Relaxed point defects in Mg3CdS4 (P-43m)

Each is one defect in a periodic cell, named by the atoms that it adds and removes. Nearby atoms may have rearranged, and its site needn't be the most stable one. Unless it was free, the lattice is the bulk crystal's, which may come from another functional.

Pd in place of one Mg atom (Cd6Mg17PdS24, atomic moments summing to 1.6 μB), relaxed in r2SCAN:
48
Lattice="-5.7138 -5.7138 5.7138 -5.7138 5.7138 5.7138 -5.7138 0 -11.4276" pbc="T T T"
S -7.185 -1.429 -9.943
S -7.292 1.524 -7.152
Mg -8.499 -2.813 -5.755
Cd -5.717 0.074 -5.766
Cd -11.418 -5.642 -5.664
Cd -11.446 -0.055 -5.664
Mg -8.636 2.902 -5.672
S -9.838 -4.2 -4.278
S -7.128 -1.436 -4.275
S -12.891 -1.527 -4.158
S -9.987 1.462 -4.233
Pd -11.426 -3.006 -2.866
Mg -8.568 -0.016 -2.899
Mg -2.854 0.01 -2.856
Mg -11.425 2.881 -2.857
Mg -14.287 -0.012 -2.813
Mg -5.71 2.852 -2.849
S -9.966 -1.536 -1.556
S -7.132 -4.241 -1.466
S -4.231 -1.473 -1.472
S -12.863 1.462 -1.481
S -7.204 1.461 -1.484
S -9.951 4.283 -1.483
Cd -11.403 -0.057 -0.052
Mg -8.563 -2.874 -0.029
Cd -5.729 -0.009 -0.022
Mg -8.581 2.864 -0.013
S -9.951 1.437 1.438
S -9.952 -4.231 1.461
S -12.88 -1.468 1.467
S -7.19 -1.477 1.451
S -4.292 1.472 1.468
S -7.191 4.242 1.472
Mg -11.399 2.855 2.829
Mg -5.715 -2.859 2.852
Mg -14.235 0.019 2.862
Mg -8.57 -0.012 2.858
Mg -2.898 0.023 2.854
Mg -5.74 2.854 2.886
S -4.254 -1.467 4.248
S -7.186 -4.23 4.255
S -9.948 -1.48 4.263
S -7.188 1.437 4.278
S -4.295 4.275 4.274
Mg -8.576 -2.873 5.746
Cd -11.407 -0.008 5.735
Mg -8.557 2.865 5.729
S -9.936 1.464 7.2

Pd in place of one Mg atom (Cd6Mg17PdS24, charge +2, atomic moments summing to 1.5 μB), relaxed in r2SCAN:
48
Lattice="-5.7138 -5.7138 5.7138 -5.7138 5.7138 5.7138 -5.7138 0 -11.4276" pbc="T T T"
S -7.165 -1.441 -9.936
S -9.915 -1.429 -7.223
S -7.131 1.629 -7.186
Mg -8.494 -2.783 -5.805
Cd -5.633 0.011 -5.688
Mg -8.644 2.936 -5.621
S -7.142 -1.464 -4.284
S -10.009 -4.086 -4.238
S -12.856 -1.609 -4.24
S -9.974 1.419 -4.24
Pd -11.428 -2.83 -2.854
Mg -8.541 -0.03 -2.908
Mg -2.855 -0.015 -2.858
Mg -11.426 2.849 -2.858
Mg -14.31 -0.03 -2.805
Mg -5.752 2.857 -2.824
S -7.139 -4.218 -1.473
S -9.995 -1.611 -1.471
S -4.221 -1.474 -1.458
S -12.876 1.42 -1.475
S -7.221 1.426 -1.478
S -9.972 4.271 -1.493
Cd -5.712 -0.014 -0.019
Cd -0.077 0.012 -0.029
Mg -8.567 2.862 -0.026
Mg -8.487 -2.948 0.084
Cd -11.453 -0.006 0.053
S -9.931 1.437 1.433
S -9.974 -4.226 1.506
S -7.164 -1.467 1.467
S -12.934 -1.427 1.511
S -4.285 1.495 1.474
S -7.2 4.242 1.458
Mg -5.672 -2.857 2.823
Mg -2.859 0.055 2.787
Mg -11.368 2.856 2.842
Mg -8.568 -0.025 2.857
Mg -14.278 0.055 2.926
Mg -5.77 2.855 2.873
S -7.165 -4.225 4.208
S -9.972 -1.469 4.246
S -7.205 1.434 4.284
S -4.283 4.249 4.283
Mg -8.65 -2.948 5.632
Cd -11.422 -0.013 5.73
Cd -5.681 -0.008 5.66
Mg -8.57 2.859 5.741
S -9.917 1.425 7.193

Pd in place of one Mg atom (Cd6Mg17PdS24, charge +4), loosely relaxed in r2SCAN:
48
Lattice="-5.7138 -5.7138 5.7138 -5.7138 5.7138 5.7138 -5.7138 0 -11.4276" pbc="T T T"
S -7.194 -1.445 -9.871
S -9.98 -1.425 -7.122
S -7.315 1.423 -7.072
Mg -8.365 -2.683 -5.925
Mg -8.668 2.98 -5.655
Cd -5.588 -0.036 -5.645
S -9.661 -4.448 -4.453
S -7.146 -1.481 -4.22
S -9.969 1.473 -4.243
S -10.077 -3.065 -3.084
Mg -8.225 0.335 -3.121
Mg -11.385 2.889 -2.867
Pd -12.154 -2.816 -2.831
Mg -2.892 0.004 -2.791
Mg -5.618 -2.782 -2.748
S -7.174 -4.191 -1.474
S -12.814 1.441 -1.507
S -4.229 -1.404 -1.366
S -7.16 1.526 -1.396
S -9.968 4.241 -1.443
Cd -0.284 -0.134 -0.153
Cd -5.701 0.042 0.059
Mg -8.556 2.899 0.056
Mg -8.23 -3.141 0.38
Cd -11.663 0.336 0.368
S -10.003 -4.22 1.524
S -12.839 -1.516 1.481
S -7.167 -1.39 1.537
S -9.912 1.534 1.546
S -4.288 1.543 1.526
S -7.221 4.326 1.496
Mg -2.972 -0.005 2.803
Mg -5.711 -2.791 2.911
Mg -8.564 0.034 2.93
Mg -5.776 2.917 2.87
Mg -11.371 -2.816 2.97
Mg -14.088 -0.188 3.057
S -7.221 -4.167 4.246
S -9.969 -1.388 4.288
S -7.228 1.542 4.302
Cd -5.695 0.129 5.63
Mg -8.691 -2.889 5.677
Cd -11.406 0.017 5.786
Mg -8.604 2.89 5.792
S -7.33 -1.366 7.129
S -10.006 1.534 7.23
Mg -8.687 0.111 8.64
S -9.992 -1.41 9.99

Pd in place of one Mg atom (Cd6Mg17PdS24, charge -2), loosely relaxed in r2SCAN:
48
Lattice="-5.7138 -5.7138 5.7138 -5.7138 5.7138 5.7138 -5.7138 0 -11.4276" pbc="T T T"
Mg -8.548 0.012 -8.548
S -7.216 1.431 -7.164
Mg -8.485 2.917 -5.802
Cd -11.428 0.026 -5.707
Cd -5.769 0.011 -5.747
Cd -11.362 -5.642 -5.632
Mg -8.622 -2.859 -5.641
S -9.939 1.526 -4.274
S -9.967 -4.206 -4.195
S -7.163 -1.474 -4.213
Mg -8.578 0.027 -2.876
Mg -2.864 -0.025 -2.855
Mg -11.421 2.877 -2.87
Mg -14.158 -0.09 -2.788
Pd -11.936 -2.237 -2.311
S -4.252 -1.507 -1.467
S -7.154 1.485 -1.463
S -12.917 1.564 -1.46
S -9.953 4.243 -1.455
S -7.152 -4.27 -1.424
S -9.794 -1.431 -1.44
Cd -11.542 -0.176 -0.201
Mg -8.566 -2.856 0.011
Cd -5.722 -0.021 -0.003
Mg -8.613 2.813 -0.001
S -1.479 -1.467 1.447
S -10.023 1.406 1.416
S -7.2 4.224 1.448
S -9.959 -4.264 1.477
S -12.921 -1.451 1.531
S -7.148 -1.49 1.504
S -4.248 1.464 1.452
Mg -11.427 -2.847 2.839
Mg -8.595 0.004 2.816
Mg -11.435 2.805 2.84
Mg -5.707 2.866 2.845
Mg -5.687 -2.888 2.895
Mg -14.331 0.057 2.853
S -7.194 -4.28 4.239
S -9.952 -1.478 4.227
S -4.246 -1.463 4.244
S -7.204 1.487 4.192
S -4.3 4.265 4.245
Mg -8.536 -2.844 5.72
Cd -11.383 -0.016 5.74
Mg -8.566 2.822 5.731
S -7.216 -1.402 7.08
S -9.931 1.437 7.225

Pd in place of one Mg atom (Cd6Mg17PdS24, charge -1, atomic moments summing to 0.8 μB), relaxed in r2SCAN:
48
Lattice="-5.7138 -5.7138 5.7138 -5.7138 5.7138 5.7138 -5.7138 0 -11.4276" pbc="T T T"
S -7.172 -1.443 -9.945
Mg -8.513 0.087 -8.554
S -9.908 -1.43 -7.186
S -7.164 1.608 -7.209
Cd -5.761 0.085 -5.787
Mg -8.562 -2.867 -5.7
Mg -8.587 2.855 -5.71
Cd -11.362 -5.63 -5.629
S -7.151 -1.445 -4.266
S -9.965 -4.131 -4.218
S -9.979 1.431 -4.233
S -4.254 1.432 -4.208
Mg -5.722 -2.853 -2.86
Mg -5.766 2.843 -2.886
Mg -11.426 2.858 -2.856
Pd -11.545 -2.362 -2.764
Mg -14.274 -0.056 -2.831
Mg -8.596 -0.062 -2.845
Mg -2.855 -0.04 -2.845
S -12.885 1.454 -1.475
S -7.206 1.451 -1.469
S -9.97 4.271 -1.474
S -7.158 -4.252 -1.443
S -4.25 -1.489 -1.442
S -9.847 -1.492 -1.322
Cd -11.439 -0.062 -0.018
Cd -5.745 -0.02 0.006
Mg -8.601 2.855 -0.016
Mg -8.521 -2.909 0.087
S -7.157 -1.477 1.533
S -12.948 -1.448 1.493
S -9.975 1.47 1.468
S -4.281 1.458 1.461
S -7.188 4.223 1.458
Mg -14.34 0.084 2.837
Mg -5.676 -2.854 2.911
Mg -8.589 0.008 2.862
Mg -5.726 2.851 2.876
S -7.178 -4.278 4.232
S -10.006 -1.482 4.199
S -7.196 1.464 4.263
S -4.29 4.247 4.275
Mg -8.637 -2.913 5.639
Cd -5.741 -0.067 5.739
Cd -11.403 -0.012 5.731
Mg -8.56 2.857 5.754
S -7.349 -1.481 7.064
S -9.955 1.463 7.213

Pd in place of one Mg atom (Cd6Mg17PdS24, charge +1, atomic moments summing to 2.3 μB), relaxed in r2SCAN:
48
Lattice="-5.7138 -5.7138 5.7138 -5.7138 5.7138 5.7138 -5.7138 0 -11.4276" pbc="T T T"
S -7.134 1.493 -7.201
S -9.958 4.247 -7.176
Mg -8.57 -2.814 -5.73
Cd -5.664 -0.023 -5.687
Mg -8.567 2.9 -5.696
S -7.179 -1.466 -4.252
S -9.948 1.473 -4.263
S -10.006 -4.219 -4.223
S -12.843 -1.485 -4.22
S -12.889 4.234 -4.248
Pd -11.427 -2.853 -2.855
Mg -8.558 0.015 -2.892
Mg -2.855 0.003 -2.857
Mg -11.426 2.849 -2.857
Mg -14.292 0.014 -2.821
Mg -5.721 2.86 -2.829
S -7.172 -4.236 -1.473
S -10.007 -1.487 -1.494
S -4.235 -1.467 -1.47
S -12.903 1.473 -1.451
S -7.195 1.451 -1.466
S -9.962 4.231 -1.466
Mg -8.561 -2.895 0.011
Cd -11.455 0.026 0.036
Cd -5.707 -0.007 -0.007
Mg -8.561 2.85 0.006
S -7.188 -1.474 1.447
S -9.969 -4.232 1.482
S -12.904 -1.449 1.491
S -9.947 1.453 1.466
S -4.252 1.478 1.474
S -7.187 4.248 1.469
Mg -5.704 -2.855 2.829
Mg -2.854 -0.001 2.806
Mg -14.284 -0.001 2.908
Mg -8.568 -0.023 2.857
Mg -11.407 2.857 2.855
Mg -5.732 2.857 2.859
S -7.169 -4.232 4.233
S -4.232 -1.451 4.222
S -7.19 1.452 4.25
S -9.948 -1.476 4.266
Mg -8.576 -2.894 5.705
Cd -11.427 -0.007 5.719
Cd -5.679 0.025 5.675
Mg -8.576 2.849 5.71
Cd -5.758 5.692 5.685
S -9.942 1.45 7.18

Pd in place of one Mg atom (Cd6Mg17PdS24, charge +3, atomic moments summing to 0.7 μB), loosely relaxed in r2SCAN:
48
Lattice="-5.7138 -5.7138 5.7138 -5.7138 5.7138 5.7138 -5.7138 0 -11.4276" pbc="T T T"
S -7.163 -1.457 -9.895
S -9.991 -1.456 -7.134
S -7.359 1.283 -6.942
Mg -8.467 -2.703 -5.799
Cd -5.599 -0.056 -5.64
Mg -8.663 2.92 -5.638
S -9.822 -4.335 -4.312
S -7.135 -1.501 -4.177
S -9.983 1.473 -4.18
Mg -8.222 0.315 -3.102
S -10.434 -2.969 -2.945
Pd -12.577 -2.897 -2.873
Mg -5.599 -2.799 -2.754
Mg -2.842 -0.003 -2.823
Mg -11.409 2.886 -2.813
S -7.14 -4.213 -1.479
S -12.887 1.487 -1.455
S -15.649 -1.409 -1.44
S -4.182 -1.415 -1.394
S -7.103 1.515 -1.402
S -9.941 4.225 -1.425
Cd -0.2 -0.086 -0.111
Mg -8.515 2.887 0.041
Cd -5.612 0.052 0.053
Mg -8.226 -3.128 0.329
Cd -11.7 0.345 0.37
S -9.964 -4.228 1.51
S -12.88 -1.494 1.498
S -7.135 -1.38 1.49
S -9.896 1.519 1.517
S -4.173 1.55 1.528
S -7.162 4.307 1.474
Mg -11.362 -2.806 2.92
Mg -5.703 -2.803 2.88
Mg -2.92 -0.051 2.853
Mg -8.519 0.046 2.904
Mg -5.703 2.922 2.855
Mg -14.168 -0.114 3.027
S -7.189 -4.188 4.227
S -9.943 -1.392 4.229
S -7.159 1.552 4.249
Mg -8.623 -2.837 5.643
Cd -5.668 0.118 5.647
Cd -11.365 0.008 5.746
Mg -8.542 2.873 5.754
S -7.34 -1.259 7.022
S -9.986 1.549 7.189
Mg -8.652 0.116 8.592

Ru in place of one Mg atom (Cd6Mg17RuS24, atomic moments summing to 3.4 μB), relaxed in r2SCAN:
48
Lattice="-5.7138 -5.7138 5.7138 -5.7138 5.7138 5.7138 -5.7138 0 -11.4276" pbc="T T T"
S -7.156 1.454 -7.165
Mg -8.576 -2.848 -5.713
Cd -5.708 -0.02 -5.691
Mg -8.561 2.865 -5.713
S -9.982 -4.261 -4.263
S -12.864 -1.45 -4.265
S -7.19 -1.479 -4.23
S -9.951 1.473 -4.249
Ru -11.425 -2.856 -2.857
Mg -14.274 -0.001 -2.855
Mg -8.578 -0.001 -2.859
Mg -2.855 0.004 -2.857
Mg -11.426 2.855 -2.857
Mg -5.712 -2.857 -2.847
Mg -5.721 2.857 -2.846
S -7.182 -4.245 -1.463
S -4.239 -1.467 -1.468
S -12.901 1.474 -1.464
S -7.19 1.463 -1.462
S -9.96 4.239 -1.464
S -9.986 -1.451 -1.447
Mg -8.578 -2.864 0
Cd -11.437 0.019 0.024
Cd -5.711 -0.003 -0.003
Mg -8.571 2.855 0.006
S -9.963 -4.24 1.478
S -12.903 -1.461 1.482
S -7.183 -1.471 1.462
S -9.953 1.474 1.484
S -4.242 1.469 1.464
S -7.183 4.248 1.468
Mg -5.704 -2.856 2.846
Mg -2.843 0.006 2.843
Mg -5.713 2.857 2.848
Mg -14.294 0.006 2.871
Mg -8.569 -0.008 2.857
S -7.175 -4.239 4.237
S -4.233 -1.463 4.232
S -7.185 1.474 4.231
S -9.953 -1.473 4.252
Mg -8.56 -2.864 5.716
Cd -11.424 -0.003 5.714
Cd -5.698 0.018 5.688
Mg -8.566 2.855 5.71
Cd -5.714 5.694 5.688
S -9.949 1.463 7.177
S -7.176 4.241 7.177
S -9.946 -1.48 9.944

Ru in place of one Mg atom (Cd6Mg17RuS24, charge +2), loosely relaxed in r2SCAN:
48
Lattice="-5.7138 -5.7138 5.7138 -5.7138 5.7138 5.7138 -5.7138 0 -11.4276" pbc="T T T"
S -7.057 1.57 -7.262
Mg -8.576 -2.78 -5.74
Cd -5.623 -0.047 -5.652
Mg -8.595 2.935 -5.673
S -7.185 -1.463 -4.257
S -9.956 1.472 -4.264
S -10.115 -4.141 -4.148
S -12.768 -1.547 -4.145
Mg -8.549 0.028 -2.915
Mg -2.864 0.013 -2.858
Mg -11.446 2.84 -2.85
Ru -11.446 -2.845 -2.849
Mg -14.331 0.026 -2.788
Mg -5.737 2.866 -2.807
S -10.11 -1.552 -1.561
S -7.178 -4.226 -1.486
S -4.235 -1.461 -1.474
S -7.213 1.438 -1.466
S -9.98 4.223 -1.469
S -12.931 1.472 -1.436
Cd -0.113 -0.043 -0.05
Mg -8.549 -2.922 0.023
Cd -5.707 -0.008 -0.014
Mg -8.565 2.845 0.005
Cd -11.498 0.051 0.072
S -7.199 -1.472 1.429
S -9.987 -4.213 1.487
S -12.928 -1.439 1.507
S -9.948 1.439 1.457
S -4.267 1.49 1.485
S -7.208 4.256 1.467
Mg -5.708 -2.849 2.806
Mg -2.874 -0.005 2.775
Mg -14.292 -0.006 2.947
Mg -8.575 -0.037 2.855
Mg -11.394 2.858 2.852
Mg -5.766 2.861 2.86
S -7.172 -4.212 4.227
S -4.237 -1.44 4.215
S -9.953 -1.473 4.279
S -7.21 1.442 4.257
S -4.27 4.25 4.268
Cd -5.663 0.056 5.643
Mg -8.607 -2.92 5.691
Cd -11.443 -0.009 5.719
Mg -8.596 2.844 5.708
S -9.944 1.436 7.181
S -7.188 4.224 7.188

Ru in place of one Mg atom (Cd6Mg17RuS24, charge +4, atomic moments summing to 1.5 μB), loosely relaxed in r2SCAN:
48
Lattice="-5.7138 -5.7138 5.7138 -5.7138 5.7138 5.7138 -5.7138 0 -11.4276" pbc="T T T"
S -6.98 1.595 -7.307
Mg -8.495 -2.743 -5.804
Mg -8.643 2.971 -5.623
Cd -5.53 -0.142 -5.538
S -9.942 1.441 -4.257
S -7.18 -1.501 -4.227
S -12.859 4.208 -4.249
S -10.162 -4.114 -4.114
S -12.694 -1.583 -4.13
Ru -11.428 -2.841 -2.853
Mg -2.853 0.019 -2.858
Mg -8.468 0.07 -2.935
Mg -11.426 2.816 -2.858
Mg -5.735 2.872 -2.776
S -10.158 -1.583 -1.578
S -7.181 -4.211 -1.493
S -4.207 -1.436 -1.459
S -12.911 1.444 -1.456
S -9.992 4.207 -1.466
S -7.201 1.446 -1.442
Cd -5.694 -0.006 -0.013
Mg -8.553 2.845 0.02
Mg -8.471 -2.964 0.098
Cd -11.554 0.143 0.182
S -7.176 -1.453 1.436
S -9.995 -4.19 1.499
S -12.922 -1.454 1.512
S -9.923 1.45 1.476
S -4.241 1.501 1.494
S -7.213 4.281 1.456
Mg -2.904 -0.073 2.696
Mg -5.688 -2.841 2.776
Mg -5.791 2.857 2.817
Mg -8.569 -0.049 2.856
Mg -11.35 2.859 2.894
Mg -14.231 -0.073 3.022
S -7.141 -4.19 4.216
S -4.215 -1.455 4.205
S -7.216 1.45 4.238
S -4.246 4.208 4.225
S -9.958 -1.455 4.277
Cd -5.582 0.145 5.529
Cd -5.892 5.569 5.536
Mg -8.665 -2.965 5.617
Cd -11.439 -0.004 5.721
Mg -8.585 2.843 5.695
S -9.937 1.446 7.158
Mg -8.672 0.068 8.651

Ru in place of one Mg atom (Cd6Mg17RuS24, charge -2, atomic moments summing to 1.8 μB), loosely relaxed in r2SCAN:
48
Lattice="-5.7138 -5.7138 5.7138 -5.7138 5.7138 5.7138 -5.7138 0 -11.4276" pbc="T T T"
Mg -8.524 0.073 -8.589
S -7.091 1.579 -7.311
Cd -5.779 0.066 -5.81
Mg -8.518 2.878 -5.822
Cd -11.398 -5.705 -5.675
Mg -8.577 -2.842 -5.718
Cd -10.833 -0.72 -4.996
S -9.929 -4.237 -4.28
S -7.124 -1.46 -4.267
S -9.871 1.576 -4.268
Ru -11.336 -2.601 -3.102
Mg -8.614 -0.037 -2.902
Mg -2.858 -0.02 -2.863
Mg -5.752 2.844 -2.902
Mg -11.41 2.858 -2.899
S -7.185 -4.253 -1.479
S -9.92 -1.462 -1.459
S -4.233 -1.493 -1.462
S -7.186 1.449 -1.483
S -12.868 1.472 -1.487
S -9.957 4.247 -1.47
Mg -8.605 -2.868 -0.012
Cd -11.376 -0.012 -0.033
Cd -5.745 -0.047 -0.008
Mg -8.573 2.844 -0.015
S -12.893 -1.445 1.436
S -4.306 1.44 1.437
S -9.971 -4.275 1.466
S -7.225 -1.481 1.471
S -1.479 -1.468 1.454
S -9.934 1.469 1.486
S -7.179 4.226 1.462
Mg -14.315 0.008 2.819
Mg -11.418 2.853 2.848
Mg -5.729 -2.822 2.872
Mg -8.517 0.041 2.925
Mg -5.759 2.786 2.91
S -4.172 -1.469 4.144
S -7.194 -4.256 4.236
S -10.01 -1.473 4.187
S -4.291 4.259 4.222
S -7.112 1.389 4.319
Mg -8.647 -2.883 5.672
Cd -11.422 -0.013 5.709
Mg -8.507 2.787 5.682
S -7.471 -1.455 7.141
S -10.011 1.506 7.165
Mg -8.62 0.039 8.575

Ru in place of one Mg atom (Cd6Mg17RuS24, charge -4), loosely relaxed in r2SCAN:
48
Lattice="-5.7138 -5.7138 5.7138 -5.7138 5.7138 5.7138 -5.7138 0 -11.4276" pbc="T T T"
S -7.552 1.447 -7.463
Cd -5.33 0.78 -6.293
Mg -8.364 2.996 -5.842
Mg -8.545 -2.778 -5.59
Cd -11.451 -0.054 -5.573
Cd -11.275 -5.612 -5.511
S -6.961 -1.293 -4.469
S -9.922 1.605 -4.373
S -10.012 -4.04 -4.053
S -12.742 -1.574 -4.048
Mg -8.349 0.168 -3.122
Mg -5.763 -2.829 -2.993
Mg -14.184 -0.063 -2.793
Mg -11.402 2.83 -2.82
Mg -2.863 -0.026 -2.723
Ru -11.355 -2.829 -2.255
S -9.565 -1.218 -1.688
S -7.134 -4.187 -1.419
S -4.29 -1.539 -1.426
S -12.938 1.533 -1.433
S -7.164 1.553 -1.425
S -9.987 4.221 -1.425
Cd -11.891 -0.775 -0.623
Mg -8.919 -2.925 -0.185
Cd -5.891 -0.103 -0.033
Mg -8.693 2.799 0.057
S -4.386 1.399 1.397
S -7.286 -1.568 1.474
S -10.033 1.383 1.468
S -7.223 4.229 1.519
S -12.966 -1.422 1.736
S -9.894 -4.187 1.766
Mg -3.003 -0.153 2.761
Mg -8.624 -0.002 2.826
Mg -5.802 -2.91 2.888
Mg -5.706 2.832 2.892
Mg -11.384 -2.75 2.992
Mg -14.387 0.119 2.975
S -7.184 1.419 4.247
S -4.343 -1.535 4.263
S -7.171 -4.289 4.373
S -9.871 -1.427 4.419
Mg -8.587 2.783 5.713
Cd -11.476 0.021 5.755
Mg -8.477 -2.869 5.907
S -7.185 4.179 7.138
S -9.958 1.437 7.243
S -10.037 -1.404 9.961

Ru in place of one Mg atom (Cd6Mg17RuS24, charge -3, atomic moments summing to 1 μB), loosely relaxed in r2SCAN:
48
Lattice="-5.7138 -5.7138 5.7138 -5.7138 5.7138 5.7138 -5.7138 0 -11.4276" pbc="T T T"
S -7.188 -1.465 -9.936
S -7.593 1.485 -7.203
Cd -5.236 0.78 -6.339
Mg -8.646 2.944 -5.666
Mg -8.504 -2.786 -5.6
Cd -11.493 -0.079 -5.611
Cd -11.359 -5.569 -5.544
S -6.969 -1.318 -4.424
S -10.034 1.501 -4.229
S -9.968 -4.082 -4.116
S -12.845 -1.552 -4.098
Mg -8.41 0.052 -3.044
Mg -14.257 -0.047 -2.815
Mg -2.851 -0.02 -2.788
Mg -11.451 2.848 -2.755
Ru -11.465 -2.912 -2.336
S -9.605 -1.4 -1.603
S -7.166 1.516 -1.465
S -9.935 4.226 -1.452
S -7.099 -4.214 -1.447
S -4.254 -1.505 -1.442
S -12.948 1.471 -1.422
Cd -11.934 -0.834 -0.699
Mg -8.612 -2.865 -0.033
Cd -5.791 -0.033 -0.04
Mg -8.659 2.792 0.041
S -10.022 1.385 1.426
S -4.334 1.453 1.433
S -7.179 -1.482 1.508
S -7.202 4.232 1.487
S -12.966 -1.448 1.606
S -9.865 -4.172 1.65
Mg -11.426 2.88 2.714
Mg -2.972 -0.057 2.838
Mg -8.624 0.041 2.82
Mg -5.742 -2.884 2.906
Mg -11.412 -2.792 2.904
Mg -14.336 0.104 2.921
Mg -5.725 2.852 2.898
S -7.193 -4.254 4.324
S -4.297 -1.512 4.287
S -9.914 -1.442 4.321
S -7.192 1.448 4.27
S -4.364 4.328 4.288
Cd -11.436 0.003 5.736
Mg -8.566 2.843 5.741
Mg -8.529 -2.832 5.821
S -9.958 1.46 7.222

Ru in place of one Mg atom (Cd6Mg17RuS24, charge -1, atomic moments summing to 2.5 μB), relaxed in r2SCAN:
48
Lattice="-5.7138 -5.7138 5.7138 -5.7138 5.7138 5.7138 -5.7138 0 -11.4276" pbc="T T T"
Mg -8.539 0.021 -8.566
S -7.18 1.473 -7.182
Mg -8.59 -2.861 -5.703
Cd -5.762 0.013 -5.727
Mg -8.544 2.852 -5.727
S -9.949 -4.247 -4.252
S -9.959 1.481 -4.253
S -7.192 -1.476 -4.227
Ru -11.418 -2.851 -2.864
Mg -14.244 -0.014 -2.863
Mg -8.607 -0.014 -2.85
Mg -2.856 -0.001 -2.856
Mg -11.425 2.861 -2.858
Mg -5.723 2.855 -2.86
Mg -5.73 -2.858 -2.848
S -7.183 -4.25 -1.452
S -9.957 -1.462 -1.455
S -4.246 -1.473 -1.465
S -12.89 1.48 -1.462
S -7.191 1.469 -1.464
S -9.965 4.245 -1.455
Mg -8.603 -2.852 -0.007
Cd -17.088 0.009 0.009
Cd -11.408 -0.016 -0.012
Cd -5.723 -0.002 -0.002
Mg -8.582 2.856 0.004
S -9.967 -4.257 1.479
S -12.898 -1.459 1.483
S -7.182 -1.475 1.472
S -9.96 1.478 1.49
S -4.244 1.463 1.452
S -7.179 4.242 1.467
Mg -5.696 2.854 2.848
Mg -5.702 -2.858 2.863
Mg -14.311 0.017 2.853
Mg -8.57 -0.003 2.859
S -7.172 -4.257 4.238
S -9.956 -1.478 4.246
S -4.238 -1.457 4.23
S -7.18 1.479 4.227
Mg -8.535 -2.852 5.726
Cd -11.416 -0.001 5.715
Cd -5.727 -0.015 5.725
Mg -8.559 2.855 5.715
S -7.176 -1.46 7.168
S -9.95 1.467 7.182
S -7.173 4.247 7.169
S -9.945 -1.479 9.939

Ru in place of one Mg atom (Cd6Mg17RuS24, charge +1, atomic moments summing to 0.8 μB), loosely relaxed in r2SCAN:
48
Lattice="-5.7138 -5.7138 5.7138 -5.7138 5.7138 5.7138 -5.7138 0 -11.4276" pbc="T T T"
S -7.198 -1.447 -9.935
S -7.206 1.599 -7.259
Cd -5.688 0.06 -5.766
Cd -11.473 -5.654 -5.659
Mg -8.522 -2.794 -5.738
Cd -11.454 -0.042 -5.682
Mg -8.642 2.92 -5.683
S -7.127 -1.429 -4.292
S -9.985 1.455 -4.253
S -9.951 -4.125 -4.161
S -12.884 -1.574 -4.1
Ru -11.44 -2.894 -2.862
Mg -8.546 0.003 -2.927
Mg -2.865 0.019 -2.855
Mg -11.439 2.861 -2.855
Mg -14.337 0.008 -2.78
Mg -5.728 2.856 -2.839
S -10.003 -1.584 -1.607
S -7.13 -4.238 -1.48
S -4.236 -1.465 -1.473
S -12.894 1.457 -1.455
S -7.218 1.452 -1.483
S -9.965 4.264 -1.488
Mg -8.541 -2.908 -0.015
Cd -11.425 -0.042 -0.028
Cd -5.735 -0.013 -0.024
Mg -8.581 2.859 -0.008
S -7.203 -1.48 1.442
S -9.954 1.423 1.428
S -9.971 -4.219 1.457
S -12.905 -1.459 1.465
S -4.317 1.476 1.485
S -7.209 4.25 1.474
Mg -5.721 -2.853 2.843
Mg -2.917 0.012 2.821
Mg -11.387 2.859 2.822
Mg -14.242 0.007 2.902
Mg -8.581 -0.026 2.858
Mg -5.776 2.858 2.894
S -7.189 -4.217 4.261
S -9.959 -1.482 4.272
S -4.256 -1.457 4.255
S -7.209 1.423 4.29
S -4.323 4.283 4.296
Mg -8.622 -2.906 5.733
Cd -11.422 -0.014 5.738
Mg -8.581 2.86 5.726
S -9.948 1.456 7.2

Ru in place of one Mg atom (Cd6Mg17RuS24, charge +3, atomic moments summing to 0.8 μB), loosely relaxed in r2SCAN:
48
Lattice="-5.7138 -5.7138 5.7138 -5.7138 5.7138 5.7138 -5.7138 0 -11.4276" pbc="T T T"
S -7.045 1.597 -7.298
Mg -8.559 -2.76 -5.772
Cd -5.584 -0.096 -5.593
Mg -8.609 2.953 -5.648
S -9.959 1.465 -4.267
S -7.199 -1.477 -4.245
S -12.883 4.216 -4.249
S -10.121 -4.112 -4.115
S -12.76 -1.573 -4.126
Ru -11.442 -2.837 -2.85
Mg -2.865 0.012 -2.857
Mg -8.527 0.055 -2.926
Mg -11.441 2.832 -2.853
Mg -14.353 0.053 -2.781
Mg -5.74 2.869 -2.784
S -10.117 -1.574 -1.58
S -7.192 -4.217 -1.486
S -4.23 -1.452 -1.467
S -7.215 1.44 -1.455
S -9.995 4.214 -1.461
S -12.924 1.467 -1.439
Cd -5.707 -0.006 -0.014
Mg -8.562 2.844 0.014
Mg -8.528 -2.942 0.063
Cd -11.538 0.1 0.134
S -7.197 -1.462 1.43
S -10.001 -4.207 1.499
S -12.93 -1.443 1.518
S -9.941 1.445 1.468
S -4.255 1.496 1.488
S -7.214 4.265 1.464
Mg -2.883 -0.034 2.736
Mg -5.706 -2.846 2.786
Mg -5.778 2.858 2.843
Mg -8.579 -0.045 2.857
Mg -11.387 2.86 2.871
Mg -14.28 -0.035 2.985
S -7.158 -4.207 4.219
S -4.235 -1.443 4.201
S -7.221 1.445 4.249
S -4.254 4.232 4.249
S -9.958 -1.465 4.283
Cd -5.626 0.1 5.584
Cd -5.862 5.618 5.598
Mg -8.63 -2.943 5.654
Cd -11.448 -0.006 5.722
Mg -8.599 2.843 5.703
S -9.946 1.438 7.171
